Relaxed surfaces of La3Al5SiO14 (P3)

Miller indices refer to the conventional cell with roughly a = 8.0 Å, c = 5.0 Å. A slab's termination, or an adsorbate's site, needn't be the most stable one. Unless it was free, the lattice is the bulk crystal's, which may come from another functional.

A (10-10) slab (10 Al, 6 La, 28 O and 2 Si atoms), relaxed in r2SCAN with the first 20 atoms held:
46
Lattice="4.9615 0 0 0 8.0807 0 0 0 30.1626" pbc="T T F"
O 1.115 2.675 12.305
O 1.115 5.354 12.394
O 3.341 7.197 12.568
O 3.751 4.331 13.065
Al 2.527 3.089 13.253
O 3.341 1.603 13.815
O 0.913 0 13.909
Al 2.646 0 13.909
La 0.043 5.754 14.425
O 1.673 3.575 14.818
O 3.341 7.361 15.345
La 0.043 1.61 15.667
Si 2.332 4.04 16.242
O 3.941 4.04 16.242
O 1.673 5.506 16.551
Al 2.527 7.104 16.912
O 1.115 0.051 17.028
O 1.673 3.04 17.357
O 3.751 1.144 17.578
O 3.751 6.646 18.082
O 1.838 7.193 7.968
La 0.051 5.928 8.829
Si 2.307 7.993 9.283
O 3.903 7.939 9.514
O 1.672 1.376 9.616
O 1.025 4.106 10.017
Al 2.047 2.806 10.523
O 1.544 7.092 10.476
O 3.739 5.289 10.601
O 3.667 2.673 11.116
Al 4.832 4.137 11.582
Al 2.49 6.007 11.585
La 4.894 0.64 11.674
Al 0.076 0.07 18.621
Al 2.56 1.943 18.603
La 0.138 4.672 18.85
O 1.194 6.792 19.295
O 1.097 1.388 19.352
O 3.422 3.122 19.562
Al 2.869 6.877 19.77
O 3.778 0.252 20.06
O 3.376 5.502 20.654
O 0.969 3.889 20.819
Al 2.697 3.937 21.02
La 0.033 1.854 21.436
O 3.187 2.801 22.233

A (11-21) slab (20 Al, 12 La, 56 O and 4 Si atoms), relaxed in r2SCAN with the first 37 atoms held:
92
Lattice="9.4823 0 0 -0.847 9.4444 0 0 0 28.0664" pbc="T T F"
O 4.762 3.403 11.773
La 5.404 5.998 12.075
O 2.965 6.7 12.068
O 6.863 1.939 12.187
O 0.58 8.713 12.235
Al -0.512 7.348 12.331
Al 7.364 0.168 12.35
O 7.272 7.223 12.748
La 8.935 3.622 12.848
La 2.809 9.134 12.767
O 2.308 3.994 12.916
Si 5.666 2.74 12.964
O 0.329 5.944 13.043
O 0.22 1.452 13.214
Al 2.058 5.708 13.163
O 6.407 4.008 13.685
O 4.824 1.819 13.981
O 6.545 9.364 14.086
O 5.183 6.749 14.27
Al 0.357 0.368 14.582
Al 6.89 7.536 14.62
O 8.742 8.085 14.747
O 2.448 5.994 14.844
O 2.166 0.564 14.906
La 2.807 3.159 15.208
O 0.369 3.861 15.201
O 3.42 8.545 15.32
O 7.466 5.874 15.368
Al 6.374 4.509 15.464
Al 3.921 6.773 15.483
O 4.676 4.384 15.881
La 0.213 6.295 15.9
La 6.339 0.783 15.981
O 9.195 1.155 16.049
Si 2.223 9.345 16.097
O 7.215 3.105 16.176
Al 8.945 2.869 16.296
O 3.552 5.729 7.967
O 1.873 3.171 8.141
O 5.324 4.098 8.438
Al 5.285 5.829 8.523
O 8.547 2.079 8.626
Al 3.478 3.743 8.568
O 7.08 6.318 8.595
La 7.905 9.158 8.862
O 6.515 0.117 9.067
O 4.063 2.06 9.137
Al 0.424 3.135 9.087
O -0.082 4.89 9.088
O 1.291 0.454 9.632
La 6.455 2.493 9.585
La 2.127 6.44 9.622
Al 2.963 0.886 9.726
Si 8.138 5.702 9.721
O 4.865 6.854 9.903
O 2.94 8.796 9.966
Al 4.674 8.579 10.054
O 2.979 4.425 10.208
O -0.602 6.971 10.48
O 7.345 4.75 10.798
O 0.555 2.765 10.902
O 8.61 0.184 11.137
Al 0.783 0.927 11.451
O 2.742 1.487 11.488
Al 2.968 3.254 11.473
O 5.018 8.854 11.767
O 6.159 8.088 16.397
O 3.813 1.153 16.868
O 2.547 3.982 17.169
O 3.8 6.505 17.224
O 1.341 8.502 17.155
Al 4.202 4.698 17.698
Al 6.302 7.072 17.839
O 6.018 5.342 17.91
O -0.115 3.168 18.017
O 8.072 7.338 18.11
La 0.381 0.392 18.431
O 0.679 5.716 18.364
O 4.86 3.12 18.503
Al 3.728 1.804 18.599
Al 1.554 3.956 18.585
O 7.42 1.026 18.873
O 2.035 2.09 19.025
La 7.137 3.683 18.978
La 2.703 7.168 19.131
Si -0.462 6.568 19.237
O 5.397 7.787 19.206
Al 6.126 0.017 19.351
O 2.947 4.969 19.378
O 4.488 0.46 19.48
O 0.356 7.849 19.852
O 8.188 5.479 20.064

A (12-31) slab (25 Al, 15 La, 70 O and 5 Si atoms), relaxed in r2SCAN with the first 40 atoms held:
115
Lattice="9.4823 0 0 1.7491 12.677 0 0 0 27.0704" pbc="T T F"
O 1.135 0.905 11.408
O 9.631 8.595 11.437
O 5.534 5.142 11.535
Al 5.188 7.046 11.6
Al 5.704 10.187 11.67
O 8.101 3.276 11.902
O 3.336 6.545 11.859
O 4.612 8.841 11.915
O 7.403 10.411 12.043
O 4.863 11.724 12.013
Al 3.086 4.83 12.127
Al 3.134 11.982 12.071
O 6.518 1.081 12.156
Al 8.157 7.998 12.248
O 1.277 4.72 12.488
O 8.658 6.241 12.528
La 2.383 8.565 12.534
La 0.636 2.281 13.423
O 5.819 6.967 13.403
O 9.491 11.247 13.401
Si 9.855 5.657 13.479
O 3.074 1.599 13.589
La 6.587 4.774 13.584
O 3.731 4.43 13.742
O 2.744 12.121 13.771
O 8.13 8.667 13.869
Al 7.784 10.571 13.934
Al 6.551 1.036 14.004
O 1.215 6.801 14.236
O 5.932 10.071 14.193
O 7.208 12.367 14.249
O 5.71 2.572 14.347
O 8.25 1.26 14.377
Al 3.981 2.83 14.405
O 9.114 4.607 14.491
Al 5.683 8.355 14.461
Al 10.753 11.523 14.582
O 3.874 8.246 14.822
O 1.772 9.767 14.862
La 4.979 12.09 14.868
O 5.813 11.972 7.6
La 4.91 1.415 8.077
O 7.332 9.796 8.307
O 4.326 3.901 8.719
La 6.886 7.57 8.786
Si 6.478 11.073 8.778
O 2.49 12.595 8.763
La 2.964 10.555 8.952
O 7.114 5.094 9.133
O 9.139 7.12 9.099
O 10.139 10.092 9.119
O 3.207 1.621 9.32
O 0.951 2.974 9.402
Al 2.747 3.446 9.545
O 7.295 12.28 9.629
O 2.171 5.218 9.73
O 4.8 6.805 9.701
Al 10.059 8.46 9.703
Al 0.538 1.296 9.768
Al 5.63 4.441 9.831
O 2.307 8.137 9.8
O 5.374 10.416 9.832
Al 3.108 6.633 9.927
La 9.209 4.939 10.097
O 8.252 1.2 10.185
O 6.053 2.658 10.193
La 9.277 11.35 10.92
Si 7.285 2.101 11.11
O 6.865 7.737 11.096
O 3.262 3.341 11.273
O 2.273 10.706 11.314
La 4.09 1.111 11.419
La 3.296 5.771 15.669
O 0.847 2.057 15.759
Si 2.947 9.167 15.816
O 8.458 10.551 15.783
O 5.688 5.129 15.937
La 9.119 8.321 15.883
O 3.585 2.954 16.081
O 6.245 8.003 16.138
O 10.818 12.208 16.213
Al 8.651 1.363 16.275
Al 9.146 4.765 16.296
O 8.211 6.205 16.524
O 6.838 1.004 16.557
O 3.793 10.287 16.608
O 1.321 5.146 16.716
Al 2.203 2.192 16.837
Al 6.519 6.39 16.863
O 2.17 8.15 16.877
Al 8.351 11.948 16.884
O 8.351 3.317 16.974
O 2.618 0.486 17.111
O 6.566 11.772 17.232
La 5.69 2.983 17.301
O 3.681 4.96 18.013
La 5.828 9.461 18.05
Si 3.844 0.048 18.178
O 9.194 1.278 18.23
O 1.812 2.995 18.3
O 8.089 8.876 18.339
La 2.392 11.881 18.251
Al 9.489 2.988 18.45
O 9.204 11.549 18.417
Al 1.792 4.867 18.479
O 5.89 6.46 18.478
O 4.601 1.389 18.59
Al 2.305 8.147 18.698
Al 4.191 6.42 18.852
O 4.037 8.231 18.934
Al 9.264 9.934 18.877
O 4.819 11.655 19.117
O 9.62 4.554 19.153
O 1.407 9.533 19.218
O 2.295 6.489 19.263

A (02-21) slab (20 Al, 12 La, 56 O and 4 Si atoms), relaxed in r2SCAN with the first 40 atoms held:
92
Lattice="8.0807 0 0 -4.0403 12.1425 0 0 0 28.5746" pbc="T T F"
Al 7.104 1.108 12.015
La 4.757 4.124 12.036
O 1.314 5.437 12.034
Al 0 4.049 12.055
O -1.365 5.386 12.106
Al -0.951 7.086 12.146
O 1.144 2.491 12.176
O -2.437 8.075 12.156
Si 4.04 0.561 12.45
La 1.713 9.786 12.616
O 0.291 7.978 13.005
O 3.157 7.356 13.174
O -0.465 11.345 13.234
O 4.04 1.877 13.378
Al 1.928 6.112 13.528
O 4.04 10.2 13.539
O 7.361 0.869 13.765
O 0.051 4.074 13.966
O 3.04 4.72 14.019
La 1.61 2.414 14.461
Al 4.04 11.616 14.538
O -1.435 6.836 14.624
O 5.506 4.255 14.678
Al -0.976 5.162 14.874
Al 0 8.103 14.915
La 4.757 8.179 14.895
O 1.314 9.491 14.893
O 1.144 6.546 15.036
O -1.365 9.44 14.966
Al -0.951 11.141 15.006
O -2.437 12.129 15.015
Si 4.04 4.616 15.31
La 5.754 1.698 15.476
O 0.291 12.033 15.864
O 3.157 11.411 16.034
O 3.575 3.257 16.094
O 4.04 5.931 16.237
O 0 2.112 16.398
Al 1.928 10.166 16.388
O -0.72 4.923 16.625
O 4.094 1.885 8.107
O 3.345 4.986 8.139
O -1.064 8.192 8.1
O 3.966 8.093 8.422
La 5.376 6.532 8.565
Al 3.985 3.488 8.752
O 2.974 10.955 8.843
La 4.586 0.108 9.068
O 1.327 1.09 9.238
O 1.39 8.476 9.237
Al 2.975 9.234 9.206
O 6.638 1.408 9.3
O 5.586 4.056 9.339
Al 7.923 0.219 9.403
Si -0.234 8.526 9.415
La 1.829 5.734 9.705
Al 6.905 3.051 9.773
O 0.313 3.873 10.081
O -0.567 9.969 10.172
O 3.139 3.313 10.33
O -0.532 7.234 10.396
Al 1.917 2.052 10.602
O 4.02 6.154 10.742
O 3.443 9.104 10.96
O 3.045 0.66 11.169
O 4.042 12.068 11.181
O 6.67 2.768 11.622
Al 4.04 7.599 11.674
La -2.404 10.46 11.677
O 5.504 0.204 11.808
O 0.042 8.001 16.819
O 3.107 8.745 16.824
La 1.753 6.539 17.283
Al 0.053 3.558 17.447
Al -0.89 9.381 17.377
O -1.612 10.96 17.402
O -2.414 8.32 17.611
Al -0.162 12.113 17.597
O 5.255 1.257 17.716
O 0.741 10.384 17.725
O 1.705 4.066 17.825
Al 3.1 2.94 17.887
O 2.664 1.271 18.104
La 0.37 0.069 18.197
La 5.559 5.591 18.249
Si 4.122 8.642 18.186
O 4.467 3.536 18.844
O -1.096 3.754 18.769
O 3.692 7.165 18.779
Al 5.953 2.31 18.971
O 4.037 10 18.976
O 7.151 1.221 19.578
